Relaxed surfaces of Ni2NbSn (Fm-3m)

Miller indices refer to the conventional cell with roughly a = 6.2 Å. A slab's termination, or an adsorbate's site, needn't be the most stable one. Unless it was free, the lattice is the bulk crystal's, which may come from another functional.

A (110) slab (7 Nb, 14 Ni and 7 Sn atoms), relaxed in r2SCAN:
28
Lattice="4.348 0 0 0 6.1489 0 0 0 27.8239" pbc="T T F"
Sn 0 3.074 7.061
Nb 0 0 7.457
Ni 2.174 1.383 7.598
Ni 2.174 4.766 7.598
Ni 0 1.622 9.36
Ni 0 4.527 9.36
Nb 2.174 3.074 9.518
Sn 2.174 0 9.719
Nb 0 0 11.737
Sn 0 3.074 11.651
Ni 2.174 1.604 11.834
Ni 2.174 4.545 11.834
Sn 2.174 0 13.912
Ni 0 1.601 13.912
Nb 2.174 3.074 13.912
Ni 0 4.547 13.912
Ni 2.174 1.604 15.99
Ni 2.174 4.545 15.99
Nb 0 0 16.087
Sn 0 3.074 16.173
Sn 2.174 0 18.105
Nb 2.174 3.074 18.306
Ni 0 1.622 18.464
Ni 0 4.527 18.464
Ni 2.174 1.383 20.226
Ni 2.174 4.766 20.226
Nb 0 0 20.367
Sn 0 3.074 20.763

A (111) slab (8 Nb, 16 Ni and 8 Sn atoms), relaxed in r2SCAN:
32
Lattice="4.348 0 0 0 7.5309 0 0 0 28.9804" pbc="T T F"
Sn 0 2.453 7.603
Ni 2.174 1.153 8.307
Ni 0 4.961 8.502
Nb 2.174 3.716 9.113
Nb 0 7.475 9.121
Ni 2.174 6.22 9.289
Ni 0 2.528 10.349
Sn 2.174 1.126 10.845
Sn 0 5.074 10.98
Ni 2.174 3.628 11.695
Ni 0 0.08 11.876
Nb 2.174 6.201 12.647
Nb 0 2.529 12.773
Ni 2.174 1.146 13.453
Ni 0 5.061 13.815
Sn 0 0.05 14.518
Sn 2.174 3.715 14.463
Ni 2.174 6.236 15.165
Ni 0 2.619 15.527
Nb 2.174 1.237 16.208
Nb 0 5.095 16.333
Ni 2.174 3.685 17.105
Ni 0 0.138 17.285
Sn 2.174 6.222 18.001
Sn 0 2.639 18.135
Ni 2.174 1.238 18.632
Ni 0 5.076 19.692
Nb 0 0.05 19.868
Nb 2.174 3.822 19.859
Ni 2.174 6.335 20.479
Ni 0 2.612 20.673
Sn 2.174 1.312 21.378

A (331) slab (16 Nb, 32 Ni and 16 Sn atoms), relaxed in r2SCAN:
64
Lattice="8.6959 0 0 2.174 9.4762 0 0 0 26.0653" pbc="T T F"
Sn 4.294 2.829 7.557
Ni 2.154 1.366 8.056
Ni 6.443 1.365 8.061
Nb 8.649 0.052 8.23
Nb 6.477 9.473 8.264
Sn 2.089 6.449 8.482
Sn 6.507 6.517 8.622
Ni 4.279 8.144 8.615
Ni 8.674 8.172 8.578
Ni 4.313 5.037 9.033
Ni 8.652 2.317 9.181
Ni 8.639 4.964 9.32
Nb 2.134 3.565 9.423
Nb 6.467 3.559 9.419
Ni 4.309 1.82 10.1
Sn 6.582 0.538 10.391
Sn 2.022 0.563 10.383
Ni 2.156 8.293 10.412
Ni 6.422 8.571 10.587
Nb 4.33 6.98 10.853
Nb 8.632 7.003 10.868
Ni 2.053 5.639 11.149
Ni 6.554 5.452 11.246
Sn 4.264 4.08 11.517
Sn 8.698 3.858 11.587
Ni 6.35 2.662 11.884
Ni 2.253 2.502 12.077
Nb 4.368 0.945 12.438
Nb 8.65 1.005 12.376
Ni 4.433 8.916 12.74
Ni 8.63 8.97 12.867
Sn 2.174 7.558 13.005
Sn 6.522 7.405 13.06
Ni 8.762 5.993 13.198
Ni 4.263 6.046 13.325
Nb 2.154 4.541 13.627
Nb 6.568 4.481 13.69
Ni 4.268 2.984 13.989
Ni 8.868 2.824 14.181
Sn 2.258 1.406 14.549
Sn 6.52 1.628 14.478
Ni 8.664 0.034 14.819
Ni 6.643 9.323 14.916
Nb 4.366 7.982 15.212
Nb 8.76 7.959 15.197
Ni 2.274 6.392 15.478
Sn 4.5 4.923 15.683
Sn 8.636 4.948 15.674
Ni 6.54 6.669 15.653
Ni 2.213 3.666 15.966
Nb 4.388 1.921 16.642
Nb 8.751 1.927 16.646
Ni 6.579 0.522 16.746
Ni 6.566 3.169 16.884
Ni 2.209 0.449 17.032
Sn 2.189 8.445 17.443
Ni 4.417 6.818 17.451
Ni 8.717 6.791 17.487
Sn 6.607 8.514 17.584
Nb 6.569 5.434 17.835
Nb 2.219 5.489 17.801
Ni 4.368 4.12 18.01
Ni 8.775 4.121 18.004
Sn 2.228 2.658 18.508

A (221) slab (10 Nb, 20 Ni and 10 Sn atoms), relaxed in r2SCAN with the first 14 atoms held:
40
Lattice="4.348 0 0 0 13.0439 0 0 0 25.0282" pbc="T T F"
Sn 0 4.348 10.977
Nb 2.174 10.87 10.977
Ni 2.174 2.899 11.489
Ni 0 9.421 11.489
Nb 0 1.449 12.002
Sn 2.174 7.971 12.002
Ni 2.174 0 12.514
Ni 0 6.522 12.514
Nb 2.174 5.073 13.027
Sn 0 11.595 13.027
Ni 0 3.623 13.539
Ni 2.174 10.145 13.539
Sn 2.174 2.174 14.051
Nb 0 8.696 14.051
Ni 2.174 1.324 7.725
Sn 2.174 6.419 8.037
Nb 0 0.033 8.098
Ni 0 5.029 8.529
Ni 2.174 11.721 8.589
Sn 0 10.094 8.745
Ni 0 2.387 8.802
Nb 2.174 3.62 8.939
Ni 2.174 8.647 9.472
Nb 0 7.268 9.856
Sn 2.174 0.775 10.073
Ni 0 12.208 10.443
Ni 2.174 5.78 10.693
Ni 0 0.742 14.335
Ni 2.174 7.358 14.585
Sn 0 5.747 14.955
Nb 2.174 12.298 15.172
Ni 0 10.919 15.556
Nb 0 2.902 16.09
Ni 2.174 4.135 16.227
Sn 2.174 9.472 16.283
Ni 0 7.845 16.44
Ni 2.174 1.493 16.499
Nb 2.174 6.489 16.93
Sn 0 0.103 16.991
Ni 0 5.198 17.303
